Relaxed structures: P63/mmc Ta2AlC(0001) on I-43d Y2C3(100)

17 cells of Ta2AlC(0001) on 2 of Y2C3(100), with [5-4-10] along [001]; the film is strained by +1.8% and −4.2% in the plane and +1.2% along its normal. The learned potential PET-MAD placed the film on the substrate, for up to three pairs of terminations. DFT then relaxed up to 6 Å on each side of the interface, with the rest of the substrate held and the rest of the film rigid, and the same atoms of each slab alone.

The interface (34 Al, 106 C, 68 Ta and 48 Y atoms), relaxed in r2SCAN+rVV10:
256
Lattice="8.2206 0 0 0 16.4412 0 0 0 40.32" pbc="T T F"
C 2.159 0.072 7.36
C 2.159 8.293 7.36
Y 8.058 7.52 7.516
Y 8.058 15.741 7.516
Y 4.555 0.436 7.763
Y 4.555 8.657 7.763
C 2.156 8.152 8.677
C 2.156 16.372 8.677
Y 1.766 2.403 8.808
Y 1.766 10.624 8.808
C 4.272 2.475 8.925
C 3.942 3.758 8.936
C 0.419 4.337 8.89
Y 2.536 5.712 8.861
C 4.272 10.696 8.925
C 3.942 11.979 8.936
C 0.419 12.557 8.89
Y 2.536 13.932 8.861
C 8.18 5.581 8.97
C 8.18 13.801 8.97
C 6.692 0.073 9.136
C 6.692 8.294 9.136
Y 6.683 2.548 9.6
Y 6.683 10.768 9.6
Y 5.734 5.907 9.671
Y 5.734 14.127 9.671
C 6.064 0.139 10.363
C 6.064 8.359 10.363
Y 3.635 0.373 10.849
Y 0.422 7.828 10.751
Y 3.635 8.593 10.849
Y 0.422 16.049 10.751
C 0.393 2.1 11.061
C 3.739 6.123 11.095
C 0.393 10.321 11.061
C 3.739 14.344 11.095
C 1.728 1.899 11.161
C 2.384 6.237 11.189
C 1.728 10.12 11.161
C 2.384 14.458 11.189
C 6.184 4.112 11.46
C 6.184 12.332 11.46
Y 3.739 3.706 11.585
Y 0.423 4.541 11.574
Y 3.739 11.926 11.585
Y 0.423 12.762 11.574
Y 6.564 1.68 12.771
C 6.16 4.125 12.818
Y 5.752 6.553 12.84
Y 6.564 9.901 12.771
C 6.16 12.346 12.818
Y 5.752 14.774 12.84
C 4.11 0.361 13.197
C 4.11 1.694 13.197
C 0 6.527 13.197
C 0 7.86 13.197
C 4.11 8.582 13.197
C 4.11 9.915 13.197
C 0 14.747 13.197
C 0 16.08 13.197
Y 1.642 1.642 13.609
C 2.055 4.11 13.558
Y 2.468 6.578 13.609
Y 1.642 9.863 13.609
C 2.055 12.331 13.558
Y 2.468 14.799 13.609
Y 4.503 3.725 14.795
Y 7.843 4.481 14.789
Y 4.504 11.96 14.788
Y 7.842 12.712 14.798
C 2.061 4.071 14.921
C 2.059 12.355 14.924
C 6.598 2.008 15.257
C 5.785 6.406 15.304
C 6.532 10.118 15.301
C 5.788 14.487 15.283
C 4.463 6.153 15.439
C 2.055 8.351 15.518
Y 4.548 0.458 15.635
C 7.879 2.066 15.586
Y 7.832 7.783 15.578
Y 4.497 8.685 15.607
C 7.82 10.3 15.581
C 4.5 14.375 15.568
Y 7.821 16.005 15.615
C 2.064 16.416 15.552
C 2.085 8.186 16.848
C 2.121 0.016 16.889
Y 1.65 2.453 16.924
Y 2.509 5.778 16.947
Y 1.596 10.655 16.883
Y 2.541 13.978 16.927
C 8.214 5.756 17.004
C 4.142 10.709 17.006
C 4.2 2.52 17.064
C 0.022 13.962 17.089
C 7.993 4.545 17.443
C 7.88 12.755 17.414
C 4.351 3.744 17.48
C 4.339 11.919 17.46
Y 5.733 5.839 17.762
C 6.125 16.433 17.86
Y 6.736 2.469 18.038
Y 6.607 10.731 17.973
Y 5.669 14.022 18.013
C 6.162 8.122 18.421
Y 0.351 7.643 18.638
Y 0.269 15.886 18.631
Y 3.777 0.569 18.653
Y 3.68 8.926 18.698
C 6.218 0.208 19.228
C 0.803 1.771 19.331
C 1.377 9.759 19.403
C 3.51 14.402 19.536
C 2.289 6.447 19.586
C 6.067 8.884 19.601
C 3.725 6.654 19.69
C 2.105 2.091 19.775
C 0.462 10.758 19.771
C 2.487 15.368 19.831
Ta 5.504 7.096 20.959
Ta 6.572 1.232 21.072
Ta 7.627 11.932 21.13
Ta 4.617 12.903 21.131
Ta 1.426 0.274 21.181
Ta 3.632 2.302 21.232
Ta 0.778 3.158 21.182
Ta 6.09 4.149 21.242
Ta 3.204 5.17 21.248
Ta 8.039 9.069 21.234
Ta 5.158 9.995 21.216
Ta 2.233 10.935 21.179
Ta 0.374 6.098 21.259
Ta 2.665 8.008 21.288
Ta 1.802 13.882 21.253
Ta 7.087 14.811 21.292
Ta 4.208 15.748 21.31
C 0.139 1.604 22.435
C 7.831 4.503 22.448
C 4.963 5.481 22.441
C 7.367 7.396 22.414
C 4.489 8.363 22.433
C 6.895 10.341 22.45
C 3.057 0.652 22.521
C 5.472 2.571 22.471
C 2.505 3.523 22.506
C 1.57 9.382 22.493
C 3.999 11.302 22.465
C 1.081 12.223 22.48
C 6.389 13.214 22.456
C 3.515 14.164 22.522
C 0.623 15.144 22.504
C 5.981 16.136 22.498
C 2.067 6.431 22.551
Ta 7.205 2.896 23.735
Ta 6.697 5.817 23.7
Ta 6.227 8.687 23.71
Ta 3.332 9.68 23.737
Ta 5.739 11.615 23.727
Ta 7.701 0.014 23.752
Ta 4.818 0.982 23.754
Ta 1.87 1.924 23.765
Ta 4.298 3.868 23.752
Ta 1.366 4.821 23.757
Ta 3.831 6.767 23.765
Ta 0.9 7.747 23.764
Ta 0.402 10.643 23.755
Ta 2.844 12.561 23.754
Ta 8.16 13.523 23.751
Ta 5.275 14.507 23.762
Ta 2.362 15.47 23.799
Al 1.189 0.329 25.989
Al 6.508 1.296 25.989
Al 3.606 2.263 25.989
Al 0.705 3.23 25.989
Al 6.024 4.197 25.989
Al 3.123 5.164 25.989
Al 0.222 6.131 25.989
Al 5.541 7.098 25.989
Al 2.639 8.066 25.989
Al 7.959 9.033 25.989
Al 5.057 10 25.989
Al 2.156 10.967 25.989
Al 7.475 11.934 25.989
Al 4.574 12.901 25.989
Al 1.672 13.868 25.989
Al 6.991 14.835 25.989
Al 4.09 15.803 25.989
Ta 7.669 0.005 28.234
Ta 4.768 0.973 28.234
Ta 1.867 1.94 28.234
Ta 7.186 2.907 28.234
Ta 4.284 3.874 28.234
Ta 1.383 4.841 28.234
Ta 6.702 5.808 28.234
Ta 3.801 6.775 28.234
Ta 0.899 7.742 28.234
Ta 6.219 8.71 28.234
Ta 3.317 9.677 28.234
Ta 0.416 10.644 28.234
Ta 5.735 11.611 28.234
Ta 2.834 12.578 28.234
Ta 8.153 13.545 28.234
Ta 5.252 14.512 28.234
Ta 2.35 15.479 28.234
C 3.01 0.648 29.515
C 0.109 1.615 29.515
C 5.428 2.582 29.515
C 2.526 3.55 29.515
C 7.846 4.517 29.515
C 4.944 5.484 29.515
C 2.043 6.451 29.515
C 7.362 7.418 29.515
C 4.461 8.385 29.515
C 1.559 9.352 29.515
C 6.879 10.319 29.515
C 3.977 11.287 29.515
C 1.076 12.254 29.515
C 6.395 13.221 29.515
C 3.494 14.188 29.515
C 0.592 15.155 29.515
C 5.912 16.122 29.515
Ta 1.254 0.326 30.782
Ta 6.573 1.293 30.782
Ta 3.672 2.26 30.782
Ta 0.771 3.228 30.782
Ta 6.09 4.195 30.782
Ta 3.188 5.162 30.782
Ta 0.287 6.129 30.782
Ta 5.606 7.096 30.782
Ta 2.705 8.063 30.782
Ta 8.024 9.03 30.782
Ta 5.122 9.998 30.782
Ta 2.221 10.965 30.782
Ta 7.54 11.932 30.782
Ta 4.639 12.899 30.782
Ta 1.738 13.866 30.782
Ta 7.057 14.833 30.782
Ta 4.155 15.8 30.782
Al 7.72 0.002 33.018
Al 4.819 0.969 33.018
Al 1.917 1.936 33.018
Al 7.236 2.904 33.018
Al 4.335 3.871 33.018
Al 1.434 4.838 33.018
Al 6.753 5.805 33.018
Al 3.851 6.772 33.018
Al 0.95 7.739 33.018
Al 6.269 8.706 33.018
Al 3.368 9.673 33.018
Al 0.467 10.64 33.018
Al 5.786 11.608 33.018
Al 2.884 12.575 33.018
Al 8.204 13.542 33.018
Al 5.302 14.509 33.018
Al 2.401 15.476 33.018

The strained slab of P63/mmc Ta2AlC(0001) alone (34 Al, 34 C and 68 Ta atoms), relaxed in r2SCAN+rVV10:
136
Lattice="8.2206 0 0 0 16.4412 0 0 0 25.6" pbc="T T F"
Ta 1.27 0.313 6.943
Ta 6.589 1.28 6.943
Ta 3.688 2.247 6.944
Ta 0.786 3.215 6.943
Ta 6.106 4.182 6.943
Ta 3.204 5.149 6.943
Ta 0.303 6.116 6.944
Ta 5.622 7.083 6.943
Ta 2.721 8.05 6.944
Ta 8.04 9.017 6.943
Ta 5.138 9.984 6.943
Ta 2.237 10.952 6.943
Ta 7.556 11.919 6.943
Ta 4.655 12.886 6.944
Ta 1.753 13.853 6.943
Ta 7.073 14.82 6.944
Ta 4.171 15.787 6.943
C 3.021 0.632 8.171
C 0.119 1.6 8.171
C 5.439 2.567 8.171
C 2.537 3.534 8.171
C 7.856 4.501 8.171
C 4.955 5.468 8.171
C 2.054 6.435 8.171
C 7.373 7.402 8.171
C 4.471 8.37 8.171
C 1.57 9.337 8.171
C 6.889 10.304 8.171
C 3.988 11.271 8.171
C 1.087 12.238 8.171
C 6.406 13.205 8.171
C 3.504 14.172 8.171
C 0.603 15.139 8.171
C 5.922 16.107 8.171
Ta 4.774 0.95 9.445
Ta 1.872 1.917 9.445
Ta 7.191 2.885 9.445
Ta 4.29 3.852 9.445
Ta 1.389 4.819 9.445
Ta 6.708 5.786 9.445
Ta 3.806 6.753 9.445
Ta 0.905 7.72 9.445
Ta 6.224 8.687 9.445
Ta 3.323 9.654 9.445
Ta 0.421 10.622 9.445
Ta 5.741 11.589 9.445
Ta 2.839 12.556 9.445
Ta 8.159 13.523 9.445
Ta 5.257 14.49 9.445
Ta 2.356 15.457 9.445
Ta 7.675 16.424 9.445
Al 1.185 0.312 11.691
Al 6.504 1.279 11.691
Al 3.603 2.246 11.691
Al 0.701 3.214 11.691
Al 6.021 4.181 11.691
Al 3.119 5.148 11.691
Al 0.218 6.115 11.691
Al 5.537 7.082 11.691
Al 2.636 8.049 11.691
Al 7.955 9.016 11.691
Al 5.053 9.983 11.691
Al 2.152 10.95 11.691
Al 7.471 11.918 11.691
Al 4.57 12.885 11.691
Al 1.669 13.852 11.691
Al 6.988 14.819 11.691
Al 4.086 15.786 11.691
Ta 4.764 0.956 13.935
Ta 1.863 1.923 13.935
Ta 7.182 2.89 13.935
Ta 4.281 3.857 13.935
Ta 1.379 4.825 13.935
Ta 6.699 5.792 13.935
Ta 3.797 6.759 13.935
Ta 0.896 7.726 13.935
Ta 6.215 8.693 13.935
Ta 3.314 9.66 13.935
Ta 0.412 10.627 13.935
Ta 5.731 11.595 13.935
Ta 2.83 12.562 13.935
Ta 8.149 13.529 13.935
Ta 5.248 14.496 13.935
Ta 2.347 15.463 13.935
Ta 7.666 16.43 13.935
C 3.006 0.632 15.216
C 0.105 1.599 15.216
C 5.424 2.566 15.216
C 2.523 3.533 15.216
C 7.842 4.5 15.216
C 4.941 5.467 15.216
C 2.039 6.435 15.216
C 7.359 7.402 15.216
C 4.457 8.369 15.216
C 1.556 9.336 15.216
C 6.875 10.303 15.216
C 3.974 11.27 15.216
C 1.072 12.237 15.216
C 6.391 13.204 15.216
C 3.49 14.171 15.216
C 0.589 15.139 15.216
C 5.908 16.106 15.216
Ta 1.25 0.31 16.483
Ta 6.57 1.277 16.483
Ta 3.668 2.244 16.483
Ta 0.767 3.211 16.483
Ta 6.086 4.178 16.483
Ta 3.185 5.146 16.483
Ta 0.283 6.113 16.483
Ta 5.603 7.08 16.483
Ta 2.701 8.047 16.483
Ta 8.02 9.014 16.483
Ta 5.119 9.981 16.483
Ta 2.218 10.948 16.483
Ta 7.537 11.915 16.483
Ta 4.635 12.883 16.483
Ta 1.734 13.85 16.483
Ta 7.053 14.817 16.483
Ta 4.152 15.784 16.483
Al 4.815 0.953 18.719
Al 1.914 1.92 18.719
Al 7.233 2.887 18.719
Al 4.331 3.854 18.719
Al 1.43 4.821 18.719
Al 6.749 5.789 18.719
Al 3.848 6.756 18.719
Al 0.947 7.723 18.719
Al 6.266 8.69 18.719
Al 3.364 9.657 18.719
Al 0.463 10.624 18.719
Al 5.782 11.591 18.719
Al 2.881 12.558 18.719
Al 8.2 13.525 18.719
Al 5.298 14.493 18.719
Al 2.397 15.46 18.719
Al 7.716 16.427 18.719

The interface (34 Al, 106 C, 68 Ta and 48 Y atoms), relaxed in r2SCAN+rVV10:
256
Lattice="8.2206 0 0 0 16.4412 0 0 0 40.32" pbc="T T F"
C 6.604 1.637 7.172
C 6.604 9.857 7.172
C 7.754 2.011 7.544
C 7.754 10.232 7.544
C 2.134 8.033 7.595
C 2.134 16.253 7.595
Y 4.481 0.628 7.769
Y 7.898 7.802 7.845
Y 4.481 8.849 7.769
Y 7.898 16.023 7.845
C 1.969 0.031 8.883
Y 1.537 2.527 8.943
C 1.969 8.252 8.883
Y 1.537 10.748 8.943
Y 2.501 5.798 9.033
Y 2.501 14.018 9.033
C 3.807 3.763 9.121
C 3.807 11.983 9.121
C 0.306 4.609 9.175
C 0.306 12.829 9.175
C 4.079 2.503 9.435
C 8.166 5.856 9.389
C 4.079 10.724 9.435
C 8.166 14.076 9.389
C 5.821 8.176 9.534
C 5.821 16.396 9.534
Y 6.561 2.359 9.788
Y 6.561 10.58 9.788
Y 5.7 5.741 9.873
Y 5.7 13.962 9.873
C 6.178 8.147 10.857
C 6.178 16.367 10.857
Y 3.692 0.452 10.964
Y 0.46 7.822 11.021
Y 3.692 8.673 10.964
Y 0.46 16.042 11.021
C 0.32 2.101 11.173
C 0.32 10.321 11.173
C 3.724 6.129 11.27
C 3.724 14.35 11.27
C 1.655 2.048 11.382
C 2.398 6.357 11.385
C 1.655 10.268 11.382
C 2.398 14.577 11.385
C 6.151 4.168 11.706
C 6.151 12.389 11.706
Y 3.68 3.676 11.788
Y 0.388 4.523 11.782
Y 3.68 11.897 11.788
Y 0.388 12.744 11.782
Y 6.578 1.642 13.001
Y 5.753 6.578 13.001
Y 6.578 9.863 13.001
Y 5.753 14.799 13.001
C 6.165 4.11 13.053
C 6.165 12.331 13.053
C 4.11 0.361 13.414
C 4.11 1.694 13.414
C 0 6.527 13.414
C 0 7.86 13.414
C 4.11 8.582 13.414
C 4.11 9.915 13.414
C 0 14.747 13.414
C 0 16.08 13.414
Y 1.642 1.642 13.827
C 2.055 4.11 13.775
Y 2.468 6.578 13.827
Y 1.642 9.863 13.827
C 2.055 12.331 13.775
Y 2.468 14.799 13.827
Y 4.507 3.74 15.008
Y 7.845 4.516 15.012
Y 4.487 11.938 15.023
Y 7.841 12.707 15.01
C 2.066 4.176 15.131
C 2.05 12.313 15.145
C 6.529 1.836 15.496
C 5.786 6.219 15.477
C 6.554 10.216 15.487
C 5.787 14.597 15.523
C 7.853 2.083 15.568
C 4.474 6.161 15.705
C 7.846 10.303 15.745
C 4.493 14.349 15.705
Y 4.51 0.446 15.849
Y 7.801 7.786 15.849
C 2.066 8.213 15.803
Y 4.533 8.656 15.834
Y 7.801 15.998 15.812
C 2.056 16.356 15.798
Y 2.482 5.73 17.024
Y 2.473 13.98 17.029
C 2.106 8.204 17.147
Y 1.591 10.67 17.147
C 1.995 16.423 17.148
Y 1.582 2.424 17.161
C 4.069 2.525 17.239
C 8.215 5.756 17.285
C 4.118 10.728 17.302
C 8.172 13.999 17.26
C 4.356 3.744 17.637
C 8.018 4.512 17.643
C 7.916 12.773 17.64
C 4.35 11.964 17.68
Y 6.58 2.452 17.937
C 6.261 8.249 17.972
Y 5.751 5.757 18.052
Y 5.729 14.01 18.149
Y 6.678 10.685 18.235
C 6.037 0.113 18.415
Y 3.697 0.632 18.877
Y 0.39 7.671 18.89
Y 3.86 8.838 18.865
Y 0.25 15.958 18.871
C 6.101 8.016 19.303
C 0.582 10.339 19.606
C 1.743 1.936 19.745
C 6.074 16.012 19.736
C 0.29 1.81 19.834
C 1.626 9.447 20.021
Ta 6.742 1.41 21.218
Ta 5.657 7.269 21.223
Ta 7.637 12.061 21.292
Ta 3.658 2.406 21.383
Ta 0.834 3.366 21.358
Ta 6.135 4.361 21.407
Ta 3.228 5.378 21.394
Ta 2.232 11.094 21.358
Ta 4.672 12.96 21.392
Ta 1.809 14.024 21.411
Ta 7.074 14.954 21.384
Ta 4.268 15.882 21.44
Ta 1.355 0.501 21.475
Ta 0.321 6.219 21.536
Ta 2.638 8.246 21.459
Ta 8.064 9.186 21.467
Ta 5.169 10.146 21.501
C 7.765 0.146 22.637
C 4.875 1.112 22.597
C 7.291 3.034 22.603
C 4.384 4.022 22.597
C 5.874 11.762 22.649
C 0.068 13.665 22.619
C 1.969 2.099 22.703
C 1.526 4.984 22.689
C 6.771 5.946 22.662
C 3.894 6.907 22.655
C 6.285 8.828 22.677
C 3.395 9.822 22.69
C 0.516 10.79 22.669
C 2.951 12.727 22.651
C 5.371 14.608 22.658
C 2.476 15.596 22.682
C 0.965 7.877 22.751
Ta 3.136 0.782 23.937
Ta 0.204 1.766 23.934
Ta 5.543 2.713 23.876
Ta 2.659 3.699 23.929
Ta 7.96 4.635 23.94
Ta 5.05 5.613 23.912
Ta 4.555 8.5 23.933
Ta 6.984 10.462 23.935
Ta 4.087 11.438 23.944
Ta 1.203 12.392 23.921
Ta 6.542 13.355 23.907
Ta 3.624 14.322 23.937
Ta 0.703 15.285 23.921
Ta 6.032 16.282 23.911
Ta 2.153 6.591 23.97
Ta 7.429 7.54 23.962
Ta 1.669 9.512 23.981
Al 1.394 0.457 26.175
Al 6.714 1.425 26.175
Al 3.812 2.392 26.175
Al 0.911 3.359 26.175
Al 6.23 4.326 26.175
Al 3.329 5.293 26.175
Al 0.427 6.26 26.175
Al 5.746 7.227 26.175
Al 2.845 8.194 26.175
Al 8.164 9.162 26.175
Al 5.263 10.129 26.175
Al 2.361 11.096 26.175
Al 7.681 12.063 26.175
Al 4.779 13.03 26.175
Al 1.878 13.997 26.175
Al 7.197 14.964 26.175
Al 4.296 15.931 26.175
Ta 3.134 0.781 28.419
Ta 0.233 1.748 28.419
Ta 5.552 2.715 28.419
Ta 2.651 3.682 28.419
Ta 7.97 4.649 28.419
Ta 5.069 5.616 28.419
Ta 2.167 6.583 28.419
Ta 7.486 7.55 28.419
Ta 4.585 8.518 28.419
Ta 1.684 9.485 28.419
Ta 7.003 10.452 28.419
Ta 4.101 11.419 28.419
Ta 1.2 12.386 28.419
Ta 6.519 13.353 28.419
Ta 3.618 14.32 28.419
Ta 0.716 15.288 28.419
Ta 6.036 16.255 28.419
C 7.793 0.138 29.7
C 4.892 1.105 29.7
C 1.991 2.072 29.7
C 7.31 3.039 29.7
C 4.409 4.006 29.7
C 1.507 4.973 29.7
C 6.826 5.941 29.7
C 3.925 6.908 29.7
C 1.024 7.875 29.7
C 6.343 8.842 29.7
C 3.441 9.809 29.7
C 0.54 10.776 29.7
C 5.859 11.743 29.7
C 2.958 12.71 29.7
C 0.056 13.678 29.7
C 5.376 14.645 29.7
C 2.474 15.612 29.7
Ta 1.329 0.46 30.967
Ta 6.648 1.427 30.967
Ta 3.747 2.394 30.967
Ta 0.845 3.361 30.967
Ta 6.165 4.328 30.967
Ta 3.263 5.295 30.967
Ta 0.362 6.262 30.967
Ta 5.681 7.229 30.967
Ta 2.78 8.197 30.967
Ta 8.099 9.164 30.967
Ta 5.197 10.131 30.967
Ta 2.296 11.098 30.967
Ta 7.615 12.065 30.967
Ta 4.714 13.032 30.967
Ta 1.813 13.999 30.967
Ta 7.132 14.967 30.967
Ta 4.23 15.934 30.967
Al 3.084 0.784 33.203
Al 0.182 1.751 33.203
Al 5.501 2.718 33.203
Al 2.6 3.685 33.203
Al 7.919 4.652 33.203
Al 5.018 5.619 33.203
Al 2.116 6.587 33.203
Al 7.436 7.554 33.203
Al 4.534 8.521 33.203
Al 1.633 9.488 33.203
Al 6.952 10.455 33.203
Al 4.051 11.422 33.203
Al 1.149 12.389 33.203
Al 6.468 13.356 33.203
Al 3.567 14.324 33.203
Al 0.666 15.291 33.203
Al 5.985 16.258 33.203

The interface (34 Al, 106 C, 68 Ta and 48 Y atoms), relaxed in r2SCAN+rVV10:
256
Lattice="8.2206 0 0 0 16.4412 0 0 0 40.32" pbc="T T F"
C 6.581 1.657 7.163
C 5.761 6.549 7.17
C 6.581 9.878 7.163
C 5.761 14.77 7.17
C 7.739 2.022 7.505
C 4.598 6.191 7.51
C 2.058 8.212 7.549
C 7.739 10.243 7.505
C 4.598 14.412 7.51
C 2.058 16.433 7.549
Y 4.532 0.466 7.724
Y 7.81 7.745 7.721
Y 4.532 8.686 7.724
Y 7.81 15.966 7.721
C 2.07 0.006 8.846
C 2.07 8.227 8.846
Y 1.525 2.493 8.887
Y 2.592 5.739 8.897
Y 1.525 10.714 8.887
Y 2.592 13.96 8.897
C 3.798 3.622 9.123
C 0.327 4.603 9.128
C 3.798 11.842 9.123
C 0.327 12.824 9.128
C 4.071 2.39 9.474
C 0.041 5.832 9.482
C 4.071 10.611 9.474
C 0.041 14.053 9.482
C 6.172 8.219 9.648
C 6.172 16.439 9.648
Y 6.571 2.431 9.754
Y 5.764 5.786 9.759
Y 6.571 10.652 9.754
Y 5.764 14.006 9.759
C 6.162 0 10.991
Y 3.689 0.425 10.964
Y 0.424 7.795 10.966
C 6.162 8.221 10.991
Y 3.689 8.646 10.964
Y 0.424 16.016 10.966
C 0.328 2.084 11.096
C 3.777 6.13 11.124
C 0.328 10.305 11.096
C 3.777 14.351 11.124
C 1.649 2.013 11.356
C 2.455 6.271 11.355
C 1.649 10.234 11.356
C 2.455 14.492 11.355
C 6.17 4.107 11.697
C 6.17 12.328 11.697
Y 3.683 3.689 11.765
Y 0.426 4.521 11.764
Y 3.683 11.91 11.765
Y 0.426 12.741 11.764
Y 6.578 1.642 12.989
C 6.165 4.11 13.04
Y 5.753 6.578 12.989
Y 6.578 9.863 12.989
C 6.165 12.331 13.04
Y 5.753 14.799 12.989
C 4.11 0.361 13.402
C 4.11 1.694 13.402
C 0 6.527 13.402
C 0 7.86 13.402
C 4.11 8.582 13.402
C 4.11 9.915 13.402
C 0 14.747 13.402
C 0 16.08 13.402
Y 1.675 1.649 13.801
C 1.994 4.103 13.757
Y 2.448 6.553 13.792
Y 1.662 9.887 13.796
C 2.095 12.337 13.773
Y 2.444 14.785 13.795
Y 4.474 3.703 15.004
Y 7.838 4.48 14.985
Y 4.482 11.957 15.002
Y 7.86 12.731 15.031
C 2.047 4.088 15.124
C 2.06 12.362 15.145
C 6.563 1.984 15.47
C 5.788 6.438 15.495
C 6.516 10.008 15.51
C 5.81 14.515 15.476
C 4.478 6.135 15.597
C 7.815 10.313 15.595
C 7.863 2.075 15.731
C 4.502 14.359 15.669
C 2.064 0.035 15.812
Y 7.817 7.775 15.779
C 2.05 8.236 15.822
Y 4.494 8.662 15.794
Y 4.55 0.424 15.854
Y 7.815 16.011 15.851
Y 1.662 2.48 17.021
Y 2.456 5.767 16.969
Y 1.602 10.644 16.995
Y 2.508 13.953 17.041
C 8.182 5.766 17.231
C 2.025 8.225 17.182
C 2.091 16.438 17.161
C 4.149 2.47 17.281
C 4.111 10.697 17.254
C 0.03 13.961 17.327
C 4.29 3.733 17.635
C 4.372 11.934 17.638
C 7.949 12.709 17.638
C 7.999 4.535 17.656
Y 5.72 5.802 17.972
C 6.149 0.001 18.104
Y 6.595 2.495 18.092
Y 6.598 10.707 18.052
Y 5.775 13.993 18.083
C 6.104 7.984 18.799
Y 0.322 15.905 18.844
Y 3.783 0.621 18.859
Y 0.294 7.619 18.881
Y 3.824 8.845 18.882
C 6.266 0.292 19.463
C 6.252 8.984 19.805
Ta 6.682 1.406 21.227
Ta 5.784 7.304 21.243
Ta 3.33 5.36 21.345
Ta 7.688 12.187 21.315
Ta 4.773 13.053 21.337
Ta 3.81 2.46 21.434
Ta 0.913 3.384 21.357
Ta 6.199 4.362 21.367
Ta 8.139 9.254 21.371
Ta 5.284 10.157 21.363
Ta 2.362 11.138 21.385
Ta 1.894 14.091 21.368
Ta 7.176 15.009 21.438
Ta 1.437 0.529 21.462
Ta 0.441 6.29 21.501
Ta 2.793 8.217 21.505
Ta 4.31 15.953 21.485
C 0.232 1.804 22.622
C 5.569 2.757 22.615
C 2.642 3.743 22.624
C 7.957 4.662 22.619
C 5.071 5.671 22.585
C 7.488 7.615 22.641
C 4.614 8.557 22.635
C 7.013 10.528 22.606
C 4.085 11.469 22.62
C 1.204 12.444 22.59
C 6.511 13.382 22.627
C 3.625 14.342 22.642
C 3.172 0.838 22.696
C 2.182 6.603 22.691
C 1.687 9.559 22.656
C 0.729 15.341 22.659
C 6.055 16.315 22.671
Ta 7.802 0.195 23.909
Ta 4.914 1.169 23.928
Ta 1.993 2.13 23.929
Ta 7.304 3.078 23.881
Ta 4.403 4.058 23.899
Ta 1.5 5.003 23.922
Ta 6.805 5.982 23.889
Ta 3.947 6.94 23.912
Ta 1.018 7.933 23.93
Ta 6.336 8.883 23.906
Ta 3.452 9.861 23.916
Ta 0.526 10.838 23.887
Ta 5.845 11.78 23.88
Ta 2.942 12.753 23.896
Ta 0.059 13.713 23.904
Ta 5.377 14.674 23.915
Ta 2.478 15.646 23.94
Al 1.299 0.512 26.154
Al 6.618 1.479 26.154
Al 3.716 2.446 26.154
Al 0.815 3.413 26.154
Al 6.134 4.38 26.154
Al 3.233 5.348 26.154
Al 0.331 6.315 26.154
Al 5.651 7.282 26.154
Al 2.749 8.249 26.154
Al 8.068 9.216 26.154
Al 5.167 10.183 26.154
Al 2.266 11.15 26.154
Al 7.585 12.117 26.154
Al 4.684 13.085 26.154
Al 1.782 14.052 26.154
Al 7.101 15.019 26.154
Al 4.2 15.986 26.154
Ta 7.779 0.189 28.399
Ta 4.878 1.156 28.399
Ta 1.977 2.123 28.399
Ta 7.296 3.09 28.399
Ta 4.394 4.057 28.399
Ta 1.493 5.024 28.399
Ta 6.812 5.991 28.399
Ta 3.911 6.959 28.399
Ta 1.009 7.926 28.399
Ta 6.329 8.893 28.399
Ta 3.427 9.86 28.399
Ta 0.526 10.827 28.399
Ta 5.845 11.794 28.399
Ta 2.944 12.761 28.399
Ta 0.042 13.728 28.399
Ta 5.362 14.696 28.399
Ta 2.46 15.663 28.399
C 3.12 0.832 29.68
C 0.219 1.799 29.68
C 5.538 2.766 29.68
C 2.636 3.733 29.68
C 7.956 4.7 29.68
C 5.054 5.667 29.68
C 2.153 6.634 29.68
C 7.472 7.601 29.68
C 4.571 8.569 29.68
C 1.669 9.536 29.68
C 6.989 10.503 29.68
C 4.087 11.47 29.68
C 1.186 12.437 29.68
C 6.505 13.404 29.68
C 3.604 14.371 29.68
C 0.702 15.338 29.68
C 6.021 16.305 29.68
Ta 1.364 0.51 30.947
Ta 6.683 1.477 30.947
Ta 3.782 2.444 30.947
Ta 0.88 3.411 30.947
Ta 6.2 4.378 30.947
Ta 3.298 5.345 30.947
Ta 0.397 6.312 30.947
Ta 5.716 7.279 30.947
Ta 2.815 8.247 30.947
Ta 8.134 9.214 30.947
Ta 5.233 10.181 30.947
Ta 2.331 11.148 30.947
Ta 7.65 12.115 30.947
Ta 4.749 13.082 30.947
Ta 1.848 14.049 30.947
Ta 7.167 15.017 30.947
Ta 4.265 15.984 30.947
Al 7.83 0.185 33.183
Al 4.928 1.153 33.183
Al 2.027 2.12 33.183
Al 7.346 3.087 33.183
Al 4.445 4.054 33.183
Al 1.544 5.021 33.183
Al 6.863 5.988 33.183
Al 3.961 6.955 33.183
Al 1.06 7.922 33.183
Al 6.379 8.89 33.183
Al 3.478 9.857 33.183
Al 0.577 10.824 33.183
Al 5.896 11.791 33.183
Al 2.994 12.758 33.183
Al 0.093 13.725 33.183
Al 5.412 14.692 33.183
Al 2.511 15.66 33.183
